NbVBr6 (P-31m)

NbVBr6 was modelled from NbVI6 (P-31m; itself a constructed crystal) by replacing I by Br.

We optimised the atoms and lattice with plane-wave r2SCAN+D3(BJ) in VASP, keeping the symmetry. We then ran the hybrid HSE06+D3(BJ) (VASP) and LAK (VASP) on the result. For comparison we relaxed it with rev-vdW-DF2 (VASP).

Computing times, on virtual CPUs of a shared Intel Xeon server
Method | k-points | One run
r2SCAN+D3(BJ) (VASP) | 7×7×6 | not given
r2SCAN+D3(BJ) (GPAW) | 7×7×6 | 5.1 min on 8 CPUs
rev-vdW-DF2 (VASP) | 7×7×6 | not given
LAK (VASP) | 7×7×6 | not given
MS0 (VASP) | 7×7×6 | not given
r2SCAN+SOC (VASP) | 7×7×6 | not given
HSE06+D3(BJ) (VASP) | 4×4×4 | not given
PBEsol+DMFT (w2dynamics) | 6×6×6 | not given
One run is the wall time to compute the 8-atom cell from scratch, at fixed geometry with those k-points, plus any analysis of its bands, orbitals and charges, which differs between methods. DMFT's k-points and times are for primitive cells, which can have fewer atoms, and one run covers its bands and all the iterations of its loop.

The formation energy's elemental references include the Br2 molecule. The density of states is a broadened average over interpolated bands, and can be 20% or more from the value at the Fermi level itself. The spins were started parallel, and another order may lie lower.

Property | Method and value
Band gap (eV) | r2SCAN+D3(BJ) gives 0.26, HSE06+D3(BJ) gives 1.23, rev-vdW-DF2 gives 0.00, LAK gives 0.42
Formation energy (eV/atom) | r2SCAN+D3(BJ) gives −1.332, rev-vdW-DF2 gives −1.148
Spin moment per atom (μB) | r2SCAN+D3(BJ) gives 0.25, HSE06+D3(BJ) gives 0.25, rev-vdW-DF2 gives 0.22, LAK gives 0.25
Volume per atom (Å³) | r2SCAN+D3(BJ) gives 28.67, rev-vdW-DF2 gives 27.94
Density of states at E_F (states/eV per atom) | rev-vdW-DF2 gives 0.98

The r2SCAN+D3(BJ) gap is so narrow that the bands may be crossed or inverted. LDA in the program GPAW disagrees on the volume per atom, giving 25.60 Å³. Dynamical mean-field theory (PBEsol+DMFT in w2dynamics; U = 3.1 eV and J = 0.48 eV on Nb d; U = 5.8 eV and J = 0.64 eV on V d; a static U of 3 eV on Br p) describes the paramagnet at 600 K. Such results depend on U and J, and some true Mott insulators stay metals. The paramagnet is a metal whose carriers scatter off the localised d electrons of V, so no mass enhancement is given. It has unscreened d moments of up to 2.7 μB.

The crystal is trigonal (P-31m). Its primitive cell in POSCAR format:
NbVBr6
1.0
3.2995 5.7149 0
3.2995 -5.7149 0
0 0 -6.081
V Nb Br
1 1 6
Direct
0 0 0.5
0 0 0
0.3174 0 0.2467
0.6826 0 0.7533
0 0.3174 0.2467
0 0.6826 0.7533
0.6826 0.6826 0.2467
0.3174 0.3174 0.7533